Relaxed structures from a DFT study of the intrinsic stacking fault on (111) in a random fcc Ag0.75Cu0.25 alloy

They can include metastable forms and reference structures, such as a clean host or a free molecule. Learned potentials proposed many of the starting structures, and made any amorphous part.

The alloy (54 Ag and 18 Cu atoms), relaxed in r2SCAN:
72
Lattice="8.4691 -4.8896 0 0 9.7792 0 1.4115 0.8149 13.8577" pbc="T T T"
Ag 2.812 3.066 1.037
Ag 8.448 -1.707 1.085
Ag 5.592 3.185 1.114
Ag 7.024 5.739 1.11
Cu 5.641 -1.576 1.158
Ag 2.928 -1.513 1.195
Cu 1.416 0.808 1.173
Ag 7.036 0.838 1.215
Ag 8.505 3.31 1.152
Ag 1.388 5.717 1.186
Ag 4.212 5.698 1.163
Cu 4.317 0.761 1.263
Cu 4.313 -0.76 3.368
Ag 7.007 -0.771 3.422
Ag 2.927 1.547 3.439
Cu 5.629 1.585 3.439
Ag 5.614 6.59 3.415
Ag 8.529 -3.311 3.5
Cu 8.405 1.619 3.456
Ag 1.408 4.02 3.451
Ag 4.264 3.981 3.488
Ag 7.078 4.018 3.454
Ag 2.772 6.506 3.498
Ag 1.429 8.941 3.479
Ag 8.467 -0.018 5.714
Ag 5.532 0.054 5.703
Ag 6.988 2.434 5.695
Ag 7.114 -2.472 5.763
Ag 2.748 0.073 5.799
Cu 1.455 2.367 5.807
Cu 4.159 2.394 5.793
Ag 2.826 4.729 5.823
Ag 5.672 4.882 5.764
Ag 1.322 7.36 5.776
Ag 4.187 7.36 5.75
Cu 8.515 4.972 5.852
Cu 2.819 3.048 7.93
Ag 8.599 -1.698 8.032
Cu 1.427 0.846 8.002
Cu 4.159 0.867 7.979
Ag 5.52 3.186 8.041
Ag 5.63 -1.617 8.089
Ag 7.017 0.793 8.054
Ag 8.434 3.356 8.102
Ag 1.425 5.677 8.085
Ag 4.213 5.687 8.116
Ag 7.037 5.689 8.114
Ag 2.776 8.285 8.126
Ag 2.832 1.578 10.223
Cu 1.362 9.013 10.346
Ag 8.467 -3.364 10.353
Ag 7.132 -0.877 10.425
Ag 4.286 -0.779 10.395
Ag 5.696 1.667 10.417
Ag 8.492 1.707 10.367
Ag 1.482 4.014 10.42
Ag 4.297 4.069 10.437
Cu 7.024 4.101 10.398
Cu 5.667 6.482 10.376
Ag 2.859 6.594 10.401
Ag 8.461 3.333 12.612
Ag 7.024 5.709 12.614
Ag 5.707 -1.614 12.721
Cu 8.477 -1.598 12.727
Ag 1.455 0.972 12.682
Cu 2.794 3.283 12.69
Cu 5.69 3.294 12.655
Ag 1.4 5.662 12.698
Ag 4.229 5.662 12.695
Ag 2.832 8.246 12.682
Ag 7.046 0.838 12.805
Ag 4.252 1.048 12.813

The alloy (54 Ag and 18 Cu atoms), relaxed in r2SCAN:
72
Lattice="8.4689 -4.8895 0 0 9.7791 0 -1.4115 0.8149 13.8556" pbc="T T T"
Ag 1.454 -0.747 1.137
Cu 1.546 3.982 1.124
Cu 4.097 4.016 1.109
Ag 2.753 6.404 1.062
Ag 7.089 -0.819 1.168
Ag 4.171 -0.702 1.151
Ag 0.04 1.636 1.197
Cu 2.83 1.696 1.197
Ag 5.605 1.724 1.207
Ag 7.061 4.091 1.219
Ag -0.002 6.531 1.178
Ag 5.588 6.478 1.172
Ag 4.182 -2.398 3.437
Ag 1.427 2.42 3.442
Ag 2.832 4.877 3.41
Ag 5.582 0.037 3.502
Cu 2.773 0.056 3.451
Ag 4.205 2.417 3.496
Cu 7.076 2.482 3.48
Ag 5.713 4.84 3.506
Ag -0.002 4.888 3.474
Ag 1.352 7.436 3.472
Cu 0.001 9.766 3.499
Ag 7.097 -2.505 3.553
Ag 1.411 0.822 5.701
Ag 7.005 0.838 5.741
Ag -0.08 8.225 5.745
Cu 7.122 -4.028 5.768
Ag 2.827 -1.582 5.76
Ag 5.7 -1.637 5.789
Cu 4.152 0.82 5.77
Cu 0.012 3.231 5.783
Ag 5.605 3.277 5.807
Ag 1.366 5.637 5.819
Ag 4.248 5.693 5.788
Ag 2.79 3.229 5.912
Ag 0.088 1.668 7.994
Ag 5.549 1.675 8.047
Ag 1.397 -0.782 8.139
Ag 4.224 -0.759 8.052
Ag 7.177 -0.82 8.053
Cu 2.847 1.683 8.056
Ag 7.01 4.147 8.148
Ag 2.792 6.413 8.134
Ag -0.021 6.53 8.106
Ag 5.633 6.481 8.063
Cu 1.536 4.008 8.151
Cu 4.138 4.08 8.178
Ag 4.222 2.544 10.338
Cu 5.548 4.885 10.34
Ag 7.084 -2.568 10.354
Ag 2.816 0.022 10.393
Ag 5.728 0.019 10.388
Ag 1.432 2.387 10.352
Ag 7.088 2.561 10.439
Ag 0.145 4.841 10.407
Cu 2.863 4.857 10.361
Ag 4.24 7.274 10.389
Ag 1.407 7.296 10.497
Cu 0.044 9.747 10.477
Ag 7.094 5.612 12.616
Ag 5.657 -1.653 12.699
Cu 1.352 0.763 12.656
Ag 4.232 0.831 12.693
Ag 2.754 3.241 12.73
Ag 5.667 3.261 12.695
Ag 4.147 5.648 12.676
Ag -1.222 5.747 12.749
Cu 1.452 5.65 12.741
Cu 0.058 8.22 12.678
Ag 2.752 8.181 12.729
Ag 0.039 3.208 12.77

The alloy (54 Ag and 18 Cu atoms), relaxed in r2SCAN:
72
Lattice="8.4689 -4.8895 0 0 9.7791 0 0 -1.6298 13.8602" pbc="T T T"
Ag 7.079 -4.148 1.105
Ag 1.529 0.858 1.098
Cu 4.208 0.893 1.11
Cu 2.885 3.246 1.121
Cu 5.566 3.186 1.126
Ag 4.226 5.577 1.112
Ag 1.43 5.694 1.133
Ag 2.819 -1.622 1.182
Ag 5.575 -1.643 1.216
Ag 6.961 0.833 1.214
Ag 0.011 3.294 1.202
Ag 0.021 8.12 1.153
Ag 4.258 2.432 3.348
Ag 2.777 4.937 3.447
Ag 5.655 4.867 3.411
Cu 4.193 -2.464 3.502
Ag 6.991 -2.442 3.496
Ag 0.104 -0.042 3.519
Ag 2.873 -0.031 3.47
Ag 7.187 2.425 3.515
Ag 1.413 2.47 3.468
Cu 0.026 4.947 3.455
Cu 1.456 7.307 3.481
Ag 5.646 -0.044 3.555
Ag 2.84 -1.629 5.721
Ag 8.407 -1.603 5.734
Ag 4.253 5.722 5.741
Ag 1.349 5.775 5.719
Ag 7.129 -4.104 5.771
Cu 5.573 -1.639 5.785
Cu 1.435 0.786 5.793
Ag 7.039 0.849 5.821
Ag 2.779 3.174 5.817
Ag 5.654 3.231 5.783
Cu 0.092 8.207 5.761
Ag 4.215 0.78 5.939
Ag 5.632 -3.201 8.037
Ag 1.5 -0.766 8.007
Ag 0.102 1.633 8.047
Cu 4.254 -0.755 8.088
Ag 6.949 -0.751 8.059
Ag 8.434 1.717 8.14
Ag 4.194 3.966 8.128
Ag 7.037 4.037 8.055
Ag 1.378 4.101 8.089
Ag 2.816 6.557 8.123
Cu 2.938 1.566 8.162
Cu 5.542 1.639 8.206
Cu 6.955 2.453 10.329
Ag 4.212 -2.415 10.399
Ag 7.097 -2.408 10.385
Ag 0.005 -0.107 10.351
Ag 2.832 -0.038 10.377
Ag 5.619 0.111 10.375
Ag 1.523 2.428 10.381
Cu 4.244 2.422 10.368
Ag 5.636 4.849 10.372
Ag 0.009 5.05 10.442
Ag 2.8 4.874 10.476
Cu 1.463 7.321 10.466
Ag 5.592 3.206 12.615
Ag 0.08 8.062 12.605
Ag 7.048 -4.067 12.704
Cu 2.784 -1.7 12.674
Ag 5.551 -1.613 12.747
Ag 1.421 0.844 12.716
Ag 7.037 0.838 12.738
Cu 2.817 3.25 12.702
Ag 0.07 3.341 12.689
Cu 1.471 5.748 12.692
Ag 4.149 5.687 12.733
Ag 4.156 0.828 12.767

The alloy (54 Ag and 18 Cu atoms), relaxed in r2SCAN:
72
Lattice="8.4689 -4.8895 0 0 9.7791 0 1.4115 0.8149 13.8538" pbc="T T T"
Ag 1.506 0.85 1.11
Ag 4.236 5.555 1.113
Ag 7.039 5.623 1.096
Ag 1.484 5.691 1.072
Ag 5.627 -1.58 1.232
Ag 8.499 -1.636 1.158
Ag 2.867 -1.516 1.162
Cu 4.236 0.898 1.184
Ag 7.056 0.867 1.192
Cu 2.905 3.206 1.151
Cu 5.546 3.163 1.163
Ag 8.546 3.236 1.191
Cu 4.193 -0.788 3.429
Ag 7.055 3.978 3.405
Ag 1.473 4.06 3.42
Ag 2.769 6.614 3.431
Ag 8.491 -3.374 3.479
Ag 7.103 -0.774 3.538
Ag 2.827 1.522 3.478
Ag 5.66 1.564 3.465
Cu 8.482 1.648 3.475
Ag 4.233 3.995 3.466
Ag 5.601 6.524 3.475
Cu 1.428 8.952 3.476
Cu 1.458 0.84 5.747
Ag 8.483 3.295 5.698
Ag 1.307 5.694 5.709
Ag 2.801 8.238 5.716
Ag 8.544 -1.692 5.767
Ag 5.625 -1.63 5.769
Ag 4.279 0.823 5.789
Cu 7.051 0.857 5.759
Cu 2.817 3.174 5.762
Ag 4.126 5.578 5.826
Ag 7.045 5.655 5.812
Ag 5.647 3.21 5.93
Ag 7.034 -0.73 8.023
Ag 2.886 1.678 8.022
Ag 8.347 1.733 8.026
Ag 1.511 4.085 8.031
Ag 8.43 -3.283 8.068
Cu 5.659 1.699 8.105
Ag 5.577 6.413 8.135
Ag 2.763 6.561 8.084
Ag 1.347 9.058 8.104
Ag 4.21 -0.776 8.166
Cu 4.349 3.999 8.152
Cu 6.948 4.094 8.207
Cu 8.373 4.911 10.327
Ag 7.038 -2.471 10.365
Ag 5.63 0.036 10.418
Ag 8.508 0.055 10.361
Ag 1.414 2.355 10.354
Ag 4.25 2.413 10.377
Ag 7.039 2.566 10.382
Ag 2.938 4.876 10.359
Cu 5.656 4.867 10.365
Ag 1.418 7.519 10.43
Cu 2.867 0.003 10.477
Ag 4.205 7.324 10.497
Ag 1.491 0.745 12.617
Ag 7.005 5.649 12.598
Ag 8.459 -1.615 12.689
Cu 4.201 0.762 12.666
Ag 2.853 3.289 12.703
Ag 8.469 3.302 12.748
Cu 4.253 5.676 12.679
Ag 1.494 5.788 12.657
Cu 2.887 8.219 12.698
Ag 5.575 -1.645 12.751
Ag 6.98 0.845 12.758
Ag 5.584 3.262 12.788

The alloy (54 Ag and 18 Cu atoms), relaxed in r2SCAN:
72
Lattice="8.4689 -4.8895 0 0 9.7791 0 -1.4115 0.8149 13.8582" pbc="T T T"
Ag 1.479 0.834 1.104
Cu 4.225 0.897 1.144
Cu 2.894 3.226 1.128
Cu 5.56 3.168 1.15
Ag 4.24 5.58 1.07
Ag 7.048 5.6 1.122
Ag 1.486 5.673 1.088
Ag 5.61 -1.574 1.221
Ag 2.861 -1.519 1.166
Ag 7.046 0.855 1.195
Ag 0.022 3.242 1.194
Ag 0.069 8.102 1.19
Ag 2.836 1.582 3.382
Ag 5.616 1.571 3.44
Ag 4.258 4.043 3.39
Cu 0.054 6.506 3.44
Ag 5.641 6.518 3.44
Ag 2.794 6.597 3.425
Cu 4.189 -0.762 3.466
Ag 7.033 -0.785 3.54
Ag 0.067 1.541 3.546
Ag 7.151 3.981 3.469
Ag 1.436 4.068 3.469
Cu 1.429 8.938 3.466
Ag 4.24 -2.347 5.715
Cu 5.59 -0.004 5.725
Ag 2.724 0.066 5.713
Ag 7.045 2.359 5.742
Ag 1.347 7.395 5.693
Ag 7.1 -2.491 5.786
Cu 0.018 0.009 5.76
Ag 4.17 2.42 5.808
Ag 0.044 4.834 5.804
Ag 5.672 4.841 5.783
Ag 2.834 4.855 5.826
Cu 1.424 2.441 5.852
Ag 4.195 -0.719 8.025
Ag 0.11 1.662 8.04
Cu 2.813 1.787 8.047
Ag 1.387 -0.777 8.095
Ag 7.043 -0.812 8.058
Ag 5.581 1.701 8.076
Cu 1.55 3.998 8.102
Ag 7.045 4.142 8.136
Ag 2.771 6.44 8.11
Ag -0.01 6.5 8.101
Ag 5.573 6.479 8.079
Cu 4.138 4.08 8.172
Cu 2.835 4.876 10.335
Cu 5.554 4.896 10.328
Ag 7.058 -2.555 10.362
Ag 2.785 0.046 10.387
Ag 5.667 0.041 10.409
Ag 1.429 2.427 10.383
Ag 4.212 2.569 10.369
Ag 0.104 4.861 10.366
Ag 4.213 7.316 10.373
Cu 0.047 -0.01 10.48
Ag 7.072 2.605 10.454
Ag 1.386 7.326 10.477
Ag 4.188 5.647 12.588
Ag 7.134 5.615 12.621
Ag 5.635 -1.632 12.72
Cu 1.372 0.763 12.668
Ag 4.144 0.847 12.748
Ag 7.136 0.883 12.685
Ag 0.022 3.283 12.716
Cu 1.421 5.686 12.666
Ag 2.745 8.149 12.732
Cu 0.067 8.199 12.705
Ag 2.757 3.275 12.776
Ag 5.639 3.289 12.751

The alloy (54 Ag and 18 Cu atoms), relaxed in r2SCAN:
72
Lattice="8.4689 -4.8895 0 0 9.7791 0 0 -1.6298 13.8611" pbc="T T T"
Ag 7.039 -4.184 1.095
Ag 1.483 0.836 1.111
Ag 4.229 5.561 1.076
Ag 1.473 5.675 1.071
Ag 5.598 -1.592 1.204
Ag 8.466 -1.645 1.179
Ag 2.855 -1.528 1.151
Cu 4.222 0.889 1.182
Ag 7.027 0.861 1.208
Cu 2.88 3.219 1.162
Cu 5.551 3.162 1.178
Ag 0.072 8.106 1.176
Ag 5.639 -3.277 3.428
Cu 4.19 -0.777 3.447
Ag 2.828 1.588 3.417
Ag 4.246 4.031 3.422
Ag 1.406 4.075 3.447
Cu 0.046 6.52 3.432
Ag 2.785 6.594 3.419
Cu 1.431 -0.838 3.461
Ag 6.994 -0.799 3.524
Ag 0.048 1.541 3.514
Ag 5.608 1.569 3.485
Ag 7.148 3.978 3.45
Ag 4.262 -2.405 5.711
Cu 0.077 0.025 5.728
Ag 2.825 0.004 5.685
Ag 8.438 0.018 5.742
Ag 1.35 7.396 5.689
Ag 7.132 -2.462 5.785
Cu 5.566 -0.002 5.771
Cu 1.421 2.424 5.757
Ag 7.028 2.426 5.765
Ag 2.792 4.817 5.793
Ag 5.705 4.845 5.77
Ag 4.204 2.396 5.907
Ag 7.092 -4.091 8.046
Ag 5.615 -1.555 8.045
Ag 1.487 0.889 7.968
Ag 2.815 -1.584 8.086
Cu 4.222 0.92 8.132
Ag 6.944 0.866 8.058
Cu 2.94 3.198 8.132
Ag 0.11 3.311 8.067
Ag 8.418 3.255 8.102
Ag 4.252 5.623 8.055
Ag 1.441 5.746 8.109
Cu 5.54 3.164 8.182
Cu 4.24 2.46 10.271
Cu 7 2.491 10.323
Ag 5.661 4.812 10.333
Ag 4.188 -2.452 10.418
Ag 7.059 -2.38 10.383
Ag 0.031 -0.047 10.377
Ag 2.841 -0.002 10.415
Ag 5.609 0.147 10.412
Ag 8.467 0.203 10.432
Ag 1.497 2.457 10.379
Ag 2.812 4.846 10.425
Cu 1.462 7.339 10.467
Ag 5.58 3.192 12.579
Ag 0.08 8.07 12.612
Ag 7.028 -4.072 12.7
Cu 2.778 -1.684 12.678
Ag 1.426 0.858 12.736
Cu 2.819 3.246 12.669
Ag 0.052 3.341 12.676
Ag 4.147 5.675 12.721
Cu 1.48 5.754 12.674
Ag 5.54 -1.599 12.761
Ag 4.157 0.829 12.821
Ag 7.047 0.853 12.764

The alloy (54 Ag and 18 Cu atoms), relaxed in r2SCAN:
72
Lattice="8.4689 -4.8895 0 0 9.7791 0 1.4115 0.8149 13.8549" pbc="T T T"
Ag 1.498 0.863 1.116
Cu 2.913 3.226 1.121
Ag 4.222 5.586 1.106
Ag 7.061 5.624 1.147
Ag 1.462 5.689 1.082
Ag 5.602 -1.595 1.19
Ag 8.493 -1.646 1.162
Cu 4.233 0.905 1.152
Ag 7.013 0.879 1.182
Cu 5.566 3.177 1.171
Ag 8.517 3.229 1.179
Ag 2.847 8.259 1.161
Cu 4.195 -0.774 3.448
Ag 2.845 1.594 3.406
Cu 8.499 1.639 3.431
Ag 4.255 4.034 3.42
Ag 1.418 4.077 3.435
Ag 2.772 6.607 3.432
Ag 8.528 -3.334 3.529
Ag 7.001 -0.799 3.497
Ag 5.623 1.572 3.481
Ag 7.148 3.994 3.48
Ag 5.626 6.52 3.45
Cu 1.424 8.956 3.459
Ag 2.814 0.011 5.676
Ag 8.421 0.018 5.715
Cu 8.525 4.934 5.748
Ag 1.326 7.416 5.691
Ag 4.233 7.373 5.737
Ag 7.111 -2.465 5.784
Cu 5.558 -0.01 5.761
Cu 1.424 2.425 5.757
Ag 7.014 2.442 5.786
Ag 2.785 4.824 5.786
Ag 5.672 4.858 5.794
Ag 4.205 2.404 5.894
Ag 8.56 -1.623 8.033
Ag 1.481 0.871 7.97
Cu 4.245 0.872 8.044
Ag 6.93 0.854 8.035
Ag 1.386 5.746 8.048
Ag 5.6 -1.583 8.053
Cu 2.928 3.218 8.089
Ag 8.405 3.336 8.104
Ag 4.193 5.604 8.12
Ag 7.029 5.672 8.077
Ag 2.8 8.211 8.108
Cu 5.532 3.254 8.193
Ag 2.864 1.671 10.292
Cu 6.983 4.049 10.34
Ag 1.511 4.086 10.323
Ag 8.496 -3.403 10.362
Ag 7.073 -0.837 10.37
Ag 4.173 -0.736 10.437
Ag 5.615 1.721 10.381
Ag 8.445 1.7 10.375
Cu 4.305 4.081 10.366
Ag 5.628 6.426 10.417
Cu 1.392 8.936 10.398
Ag 2.846 6.571 10.473
Ag 1.584 0.748 12.637
Ag 5.527 -1.672 12.703
Ag 8.483 -1.662 12.683
Cu 4.273 0.809 12.744
Ag 6.97 0.813 12.736
Ag 2.915 3.304 12.659
Ag 5.636 3.285 12.748
Ag 8.509 3.305 12.658
Ag 1.426 5.736 12.703
Cu 4.211 5.672 12.687
Ag 7.051 5.653 12.687
Cu 2.845 8.158 12.69
